Relaxed structures from a DFT study of S on As's site at the Ga core of the perfect 60° dislocation in GaAs (F-43m)

They can include metastable forms and reference structures, such as a clean host or a free molecule. Learned potentials proposed many of the starting structures, and made any amorphous part.

The defect in the dipole's cell (As287Ga288S, charge +1), relaxed in r2SCAN:
576
Lattice="18.9511 -19.7375 -0.8986 22.6495 19.7375 0.508 0 0 16.0337" pbc="T T T"
As 24.826 -0.432 -0.226
As 23.018 -3.708 0.014
Ga 18.338 -2.879 -0.001
Ga 25.322 -2.871 0.017
Ga 23.183 -6.173 0.142
As 16.102 -3.753 0.086
As 20.642 -16.861 0.209
Ga 23.026 -16.027 0.207
As 23.19 -13.56 0.236
As 25.608 -10.276 0.231
Ga 20.931 -9.452 0.222
As 20.877 -6.991 0.164
As 27.958 -6.921 0.208
Ga 16.272 -6.192 0.224
As 30.334 -3.434 0.193
Ga 16.107 -16.026 0.253
As 16.274 -13.577 0.327
Ga 25.556 -12.768 0.252
Ga 18.584 -12.737 0.264
As 18.625 -10.283 0.267
Ga 27.954 -9.443 0.271
Ga 30.299 -5.998 0.274
Ga 14.075 -9.474 0.387
As 14.015 -7.055 0.39
Ga 11.646 -3.017 0.417
As 11.138 -0.643 0.385
As 11.788 -10.279 0.513
Ga 32.865 -2.729 0.479
Ga 9.475 -6.367 0.623
As 7.163 -7.049 0.727
As 9.472 -3.986 0.746
As 40.429 -0.439 0.665
As 33.508 -0.28 0.732
Ga 35.926 0.442 0.69
As 36.422 2.87 0.83
Ga 5.17 -2.859 0.877
Ga 1.202 0.44 1.048
As 32.143 6.365 1.042
Ga 34.456 7.059 0.97
As 5.71 -0.443 1.074
Ga 8.136 0.329 1.068
As 8.822 2.742 1.139
As 29.907 3.076 1.112
Ga 32.111 3.989 1.058
Ga 27.553 7.087 1.249
Ga 29.813 10.283 1.167
Ga 11.358 3.448 1.266
As 11.315 6 1.251
Ga 13.651 6.921 1.327
As 13.656 9.444 1.276
As 27.52 9.502 1.261
Ga 15.999 10.271 1.349
Ga 25.33 13.589 1.342
Ga 25.44 3.748 1.416
As 18.404 6.153 1.408
As 25.31 6.192 1.355
Ga 20.709 6.984 1.404
As 20.668 9.445 1.377
Ga 22.971 10.283 1.352
As 23.026 12.738 1.381
As 16.062 12.762 1.354
Ga 18.423 13.555 1.397
As 25.503 16.039 1.421
As 14.447 -0.544 1.545
As 16.253 2.834 1.463
As 23.21 2.861 1.505
Ga 18.554 3.687 1.492
As 18.621 16.02 1.459
Ga 20.998 16.862 1.466
Ga 16.676 0.386 1.669
Ga 23.618 0.422 1.735
As 21.364 -0.441 1.751
As 28.268 -0.362 1.782
As 19.522 -3.716 2.025
Ga 21.796 -2.881 1.988
As 26.603 -3.66 2.066
Ga 14.935 -2.928 2.073
Ga 28.946 -2.779 2.129
Ga 30.263 0.885 2.092
As 17.179 -16.88 2.248
Ga 19.527 -16.021 2.216
Ga 22.041 -12.734 2.24
As 22.094 -10.269 2.229
Ga 24.425 -9.456 2.225
As 17.424 -7.011 2.228
As 24.39 -6.979 2.162
Ga 19.702 -6.17 2.16
Ga 26.716 -6.142 2.188
As 19.708 -13.563 2.261
Ga 15.189 -12.72 2.349
As 29.118 -10.32 2.294
Ga 17.489 -9.455 2.277
As 31.475 -6.886 2.308
As 15.203 -10.289 2.376
Ga 12.873 -6.262 2.413
Ga 33.848 -6.113 2.447
As 12.751 -3.85 2.4
Ga 10.641 -9.516 2.542
As 34.006 -3.617 2.496
As 10.615 -7.12 2.599
Ga 36.449 -2.861 2.566
As 36.97 -0.429 2.687
Ga 39.354 0.422 2.676
Ga 6.074 -6.208 2.756
Ga 8.461 -3.096 2.793
Ga 32.569 0.728 2.797
As 6.159 -3.778 2.857
Ga 35.473 3.804 2.874
As 35.545 6.22 2.949
As 2.271 -0.417 3.047
As 33.188 3.077 2.98
As 9.049 -0.729 3.095
Ga 4.651 0.433 3.077
As 5.203 2.861 3.107
Ga 7.653 3.618 3.138
Ga 30.996 7.11 3.09
As 30.97 9.511 3.142
Ga 28.771 3.898 3.159
As 7.76 6.11 3.162
As 28.722 6.304 3.222
Ga 10.14 6.886 3.234
As 12.669 2.704 3.309
As 24.111 9.458 3.349
Ga 12.487 10.316 3.259
Ga 26.391 10.309 3.283
As 26.425 12.743 3.33
Ga 13.148 0.234 3.428
As 26.605 2.912 3.417
Ga 14.989 3.635 3.424
As 14.878 6.122 3.355
As 21.881 6.162 3.413
Ga 17.205 6.967 3.399
Ga 24.157 7.011 3.364
As 17.178 9.446 3.362
Ga 19.507 10.264 3.381
As 19.57 12.73 3.399
Ga 21.9 13.564 3.395
Ga 24.433 16.888 3.441
As 19.766 2.859 3.522
Ga 22.038 3.706 3.495
As 22.096 16.022 3.461
As 17.9 -0.446 3.721
Ga 20.159 0.412 3.714
Ga 27.037 0.496 3.733
As 24.82 -0.435 3.783
As 23.016 -3.71 4.022
Ga 18.338 -2.879 4.008
Ga 25.32 -2.873 4.026
As 16.102 -3.752 4.095
As 20.635 -16.859 4.214
Ga 23.021 -16.027 4.213
As 23.188 -13.56 4.244
As 25.607 -10.277 4.239
Ga 20.932 -9.451 4.231
As 20.876 -6.991 4.172
As 27.957 -6.924 4.216
Ga 16.272 -6.191 4.232
Ga 23.183 -6.173 4.151
As 30.333 -3.438 4.202
Ga 16.125 -16.03 4.277
As 16.279 -13.577 4.336
Ga 25.554 -12.769 4.26
Ga 18.585 -12.737 4.274
As 18.627 -10.282 4.275
Ga 27.953 -9.445 4.28
Ga 30.297 -5.998 4.283
Ga 14.074 -9.474 4.396
As 14.015 -7.054 4.399
Ga 11.646 -3.018 4.426
As 11.139 -0.644 4.394
As 11.789 -10.283 4.521
Ga 32.867 -2.742 4.503
Ga 9.476 -6.369 4.631
As 7.165 -7.055 4.733
As 40.424 -0.435 4.672
Ga 35.914 0.445 4.705
As 9.472 -3.988 4.754
As 33.503 -0.319 4.752
Ga 5.17 -2.86 4.887
As 36.463 2.868 4.851
Ga 32.132 3.975 5.023
Ga 34.448 7.052 4.975
As 5.709 -0.444 5.083
Ga 8.135 0.328 5.077
Ga 1.198 0.442 5.056
As 8.821 2.741 5.148
As 29.907 3.097 5.146
As 32.136 6.36 5.07
Ga 27.563 7.072 5.249
Ga 29.816 10.276 5.173
Ga 11.357 3.448 5.274
As 11.315 6 5.259
Ga 13.651 6.921 5.335
As 13.656 9.445 5.284
As 27.525 9.491 5.265
Ga 25.449 3.745 5.419
As 18.405 6.154 5.417
As 25.316 6.188 5.361
Ga 20.71 6.984 5.413
As 20.668 9.446 5.386
Ga 15.998 10.275 5.355
Ga 22.971 10.283 5.361
As 23.026 12.739 5.39
As 16.059 12.768 5.358
Ga 18.421 13.559 5.404
Ga 25.331 13.589 5.351
As 25.502 16.04 5.43
As 16.254 2.835 5.472
As 23.215 2.861 5.512
Ga 18.556 3.688 5.502
As 18.617 16.025 5.465
Ga 20.994 16.865 5.474
As 14.448 -0.543 5.554
Ga 16.677 0.387 5.677
Ga 23.617 0.421 5.743
As 21.363 -0.441 5.76
As 28.272 -0.362 5.785
As 19.521 -3.716 6.034
Ga 21.796 -2.882 5.996
As 26.603 -3.661 6.074
Ga 14.935 -2.927 6.081
Ga 28.945 -2.778 6.134
Ga 30.267 0.893 6.082
Ga 19.537 -16.02 6.231
Ga 22.043 -12.734 6.249
As 22.095 -10.269 6.238
Ga 24.425 -9.456 6.234
As 17.424 -7.011 6.236
As 24.39 -6.979 6.171
Ga 19.702 -6.17 6.168
Ga 26.716 -6.142 6.196
As 17.199 -16.882 6.268
As 19.712 -13.563 6.271
As 29.117 -10.321 6.303
Ga 17.489 -9.455 6.284
As 31.474 -6.889 6.317
Ga 15.188 -12.722 6.354
As 15.204 -10.29 6.384
Ga 12.874 -6.261 6.421
As 12.752 -3.85 6.409
Ga 10.642 -9.516 6.548
Ga 33.85 -6.123 6.461
As 34.01 -3.636 6.513
As 10.616 -7.12 6.607
Ga 36.447 -2.863 6.578
As 36.97 -0.431 6.697
Ga 39.354 0.423 6.687
Ga 6.076 -6.215 6.764
Ga 8.461 -3.097 6.801
Ga 32.569 0.732 6.799
As 6.16 -3.783 6.865
Ga 35.464 3.797 6.872
As 33.174 3.086 6.995
As 35.545 6.216 6.952
As 9.048 -0.73 7.103
As 2.268 -0.415 7.055
Ga 4.648 0.434 7.085
As 5.198 2.862 7.115
Ga 7.65 3.618 7.146
Ga 30.997 7.116 7.099
Ga 28.762 3.901 7.17
As 7.758 6.11 7.17
As 28.722 6.307 7.235
Ga 10.138 6.886 7.242
As 30.969 9.515 7.156
As 12.669 2.704 7.317
Ga 12.486 10.315 7.267
Ga 26.395 10.304 7.286
As 26.427 12.738 7.337
Ga 13.148 0.234 7.436
As 26.601 2.912 7.431
Ga 14.989 3.636 7.432
As 14.878 6.123 7.363
As 21.885 6.161 7.421
Ga 17.204 6.969 7.406
Ga 24.162 7.008 7.37
As 17.176 9.449 7.369
As 24.114 9.456 7.357
Ga 19.506 10.266 7.389
As 19.568 12.733 7.406
Ga 21.898 13.566 7.403
Ga 24.43 16.89 7.449
As 19.771 2.859 7.531
Ga 22.044 3.706 7.503
As 22.093 16.025 7.469
As 17.901 -0.445 7.73
Ga 20.16 0.412 7.723
Ga 27.039 0.495 7.734
As 24.821 -0.436 7.79
As 23.016 -3.71 8.031
Ga 18.339 -2.878 8.016
Ga 25.32 -2.873 8.033
As 16.103 -3.752 8.104
As 20.637 -16.859 8.23
Ga 23.022 -16.027 8.225
As 25.607 -10.277 8.248
Ga 20.932 -9.451 8.24
As 20.877 -6.991 8.18
As 27.957 -6.924 8.224
Ga 16.272 -6.191 8.24
Ga 23.183 -6.173 8.159
As 30.334 -3.439 8.207
Ga 16.126 -16.03 8.285
As 16.28 -13.578 8.342
As 23.189 -13.56 8.254
Ga 25.554 -12.769 8.269
Ga 18.586 -12.737 8.282
As 18.627 -10.282 8.283
Ga 27.953 -9.445 8.288
Ga 30.297 -5.998 8.29
Ga 14.075 -9.473 8.402
As 14.015 -7.054 8.407
Ga 11.646 -3.018 8.434
As 11.138 -0.644 8.401
As 11.79 -10.283 8.528
Ga 32.868 -2.744 8.51
Ga 9.476 -6.368 8.638
As 7.166 -7.057 8.746
As 40.424 -0.435 8.683
Ga 35.914 0.446 8.712
As 9.472 -3.987 8.763
As 33.504 -0.321 8.755
Ga 5.17 -2.86 8.893
As 36.463 2.869 8.853
Ga 32.138 3.974 9.035
Ga 34.45 7.053 8.974
As 5.708 -0.444 9.09
Ga 8.134 0.328 9.084
Ga 1.198 0.442 9.066
As 32.139 6.359 9.08
As 8.82 2.741 9.155
As 29.909 3.104 9.159
Ga 29.819 10.273 9.186
Ga 11.357 3.448 9.282
As 11.315 6 9.267
Ga 13.65 6.921 9.344
Ga 27.564 7.076 9.256
As 13.656 9.444 9.292
As 27.525 9.494 9.275
Ga 25.453 3.745 9.431
As 18.405 6.155 9.424
As 25.317 6.189 9.371
Ga 20.71 6.984 9.42
As 20.668 9.446 9.392
Ga 15.999 10.273 9.366
Ga 22.972 10.283 9.367
As 23.026 12.739 9.396
As 16.06 12.764 9.372
Ga 18.421 13.557 9.414
Ga 25.331 13.588 9.356
As 25.502 16.039 9.436
As 16.254 2.835 9.48
As 23.219 2.861 9.524
Ga 18.555 3.688 9.508
As 18.617 16.023 9.476
Ga 20.994 16.865 9.484
As 14.447 -0.543 9.562
Ga 16.676 0.387 9.686
As 21.367 -0.44 9.769
As 28.272 -0.363 9.79
Ga 23.622 0.422 9.752
As 19.522 -3.716 10.043
Ga 21.797 -2.881 10.005
As 26.604 -3.66 10.082
Ga 14.935 -2.928 10.09
Ga 28.946 -2.778 10.139
Ga 30.265 0.895 10.077
Ga 19.53 -16.021 10.244
As 22.094 -10.269 10.246
Ga 24.425 -9.456 10.242
As 17.425 -7.01 10.245
As 24.39 -6.979 10.179
Ga 19.703 -6.169 10.177
Ga 26.716 -6.142 10.204
As 17.185 -16.88 10.285
As 19.709 -13.563 10.28
Ga 22.042 -12.734 10.259
As 29.118 -10.321 10.311
Ga 17.49 -9.455 10.292
As 31.474 -6.888 10.325
Ga 15.191 -12.72 10.359
As 15.204 -10.289 10.391
Ga 12.874 -6.261 10.429
As 12.752 -3.85 10.417
Ga 33.849 -6.121 10.473
As 34.009 -3.63 10.525
Ga 10.642 -9.514 10.553
As 10.616 -7.119 10.615
Ga 36.449 -2.864 10.588
As 36.97 -0.431 10.704
Ga 39.354 0.422 10.697
Ga 6.074 -6.209 10.771
Ga 8.461 -3.096 10.809
Ga 32.564 0.718 10.799
As 6.159 -3.778 10.872
Ga 35.472 3.801 10.87
As 33.187 3.07 11.009
As 35.547 6.219 10.955
As 9.049 -0.729 11.111
As 2.271 -0.417 11.063
Ga 4.651 0.434 11.093
As 5.203 2.861 11.124
Ga 31.004 7.103 11.111
Ga 7.653 3.618 11.154
Ga 28.77 3.912 11.174
As 7.76 6.11 11.179
As 28.722 6.315 11.247
As 30.973 9.506 11.171
As 12.668 2.704 11.325
Ga 10.139 6.886 11.251
Ga 12.486 10.315 11.276
Ga 26.392 10.308 11.293
As 26.425 12.742 11.344
Ga 13.147 0.234 11.444
As 26.612 2.916 11.447
Ga 14.989 3.636 11.44
As 14.878 6.122 11.372
As 21.882 6.162 11.429
Ga 17.205 6.967 11.415
Ga 24.158 7.01 11.377
As 17.178 9.446 11.378
As 24.112 9.458 11.364
Ga 19.506 10.264 11.397
As 19.57 12.73 11.414
Ga 21.899 13.564 11.411
As 19.767 2.859 11.538
Ga 22.04 3.706 11.509
As 22.096 16.022 11.476
Ga 24.432 16.888 11.456
As 17.901 -0.445 11.738
Ga 20.16 0.412 11.731
Ga 27.046 0.499 11.742
As 24.828 -0.433 11.801
As 23.018 -3.709 12.039
Ga 18.339 -2.879 12.025
Ga 25.322 -2.872 12.041
As 16.103 -3.752 12.112
As 20.642 -16.861 12.236
Ga 23.026 -16.026 12.232
Ga 20.932 -9.452 12.248
As 20.877 -6.991 12.189
As 27.958 -6.922 12.233
Ga 16.272 -6.191 12.249
Ga 23.183 -6.173 12.168
As 30.334 -3.437 12.216
Ga 16.113 -16.028 12.306
As 23.19 -13.56 12.262
Ga 25.556 -12.768 12.277
Ga 18.585 -12.737 12.292
As 18.625 -10.283 12.292
As 25.608 -10.276 12.257
Ga 27.954 -9.444 12.297
Ga 30.299 -5.999 12.299
As 16.275 -13.578 12.351
Ga 14.077 -9.472 12.41
As 14.015 -7.053 12.416
Ga 11.646 -3.017 12.442
As 11.138 -0.643 12.41
As 11.79 -10.274 12.536
Ga 32.865 -2.747 12.527
Ga 9.476 -6.367 12.647
As 40.429 -0.438 12.689
Ga 35.921 0.439 12.723
As 7.163 -7.049 12.751
As 9.472 -3.986 12.771
As 33.51 -0.305 12.766
Ga 5.17 -2.859 12.902
As 36.431 2.868 12.869
Ga 32.147 3.974 13.023
Ga 34.459 7.066 12.973
As 5.71 -0.443 13.099
Ga 8.137 0.329 13.093
Ga 1.202 0.441 13.073
As 32.155 6.356 13.106
As 8.822 2.742 13.164
As 29.911 3.147 13.193
Ga 29.813 10.283 13.188
Ga 11.358 3.448 13.291
As 11.315 6 13.276
Ga 27.555 7.083 13.263
As 13.656 9.444 13.301
As 27.522 9.5 13.283
Ga 25.443 3.749 13.437
As 18.404 6.154 13.433
As 25.311 6.191 13.379
Ga 13.651 6.92 13.352
Ga 20.709 6.984 13.428
As 20.668 9.445 13.401
Ga 16 10.27 13.374
Ga 22.971 10.283 13.376
As 23.026 12.738 13.405
As 16.062 12.761 13.379
Ga 18.423 13.555 13.422
Ga 25.33 13.589 13.365
As 25.503 16.039 13.445
As 16.253 2.834 13.488
As 23.212 2.861 13.53
Ga 18.554 3.687 13.517
As 18.621 16.02 13.483
Ga 20.997 16.862 13.491
As 14.447 -0.544 13.57
Ga 16.676 0.386 13.694
As 21.365 -0.441 13.777
As 28.284 -0.355 13.808
Ga 23.62 0.422 13.76
Ga 21.796 -2.882 14.013
As 19.521 -3.718 14.051
As 26.607 -3.654 14.091
Ga 14.935 -2.928 14.098
Ga 30.245 0.946 14.086
Ga 19.538 -16.02 14.248
As 24.392 -6.976 14.188
Ga 19.701 -6.172 14.185
Ga 26.718 -6.138 14.213
Ga 28.953 -2.776 14.152
As 17.197 -16.884 14.285
As 19.711 -13.563 14.288
Ga 22.044 -12.733 14.266
As 22.095 -10.268 14.255
As 29.118 -10.321 14.32
Ga 17.485 -9.461 14.301
Ga 24.427 -9.454 14.251
As 17.422 -7.015 14.253
As 31.475 -6.889 14.334
Ga 15.185 -12.732 14.37
As 15.196 -10.298 14.4
Ga 12.874 -6.26 14.438
As 12.751 -3.849 14.426
Ga 33.85 -6.126 14.479
As 34.015 -3.636 14.53
Ga 10.643 -9.512 14.565
As 10.616 -7.117 14.624
Ga 36.455 -2.868 14.594
As 36.978 -0.436 14.712
Ga 39.362 0.418 14.703
Ga 6.074 -6.208 14.78
Ga 8.461 -3.095 14.818
Ga 32.537 0.718 14.804
As 6.159 -3.778 14.881
Ga 35.447 3.809 14.884
S 33.152 3.104 15.004
As 35.522 6.222 14.967
As 9.049 -0.729 15.12
As 2.272 -0.417 15.072
Ga 4.652 0.434 15.101
As 5.204 2.862 15.132
Ga 30.986 7.13 15.111
Ga 7.654 3.618 15.163
Ga 28.739 3.935 15.2
As 7.76 6.11 15.187
As 30.968 9.525 15.172
As 12.669 2.704 15.334
As 28.711 6.333 15.258
Ga 10.14 6.886 15.259
Ga 12.486 10.314 15.284
Ga 26.39 10.309 15.304
Ga 14.988 3.635 15.449
As 14.878 6.122 15.38
As 21.881 6.162 15.438
Ga 17.205 6.967 15.423
Ga 24.157 7.011 15.387
As 17.178 9.445 15.387
As 24.111 9.459 15.373
Ga 19.507 10.264 15.406
As 19.57 12.73 15.423
As 26.425 12.743 15.353
Ga 21.9 13.563 15.42
Ga 13.147 0.234 15.453
As 19.766 2.859 15.546
As 26.594 2.917 15.45
Ga 22.038 3.706 15.518
As 22.097 16.021 15.485
Ga 24.433 16.888 15.465
As 17.9 -0.446 15.746
Ga 20.159 0.412 15.739
Ga 27.043 0.502 15.758
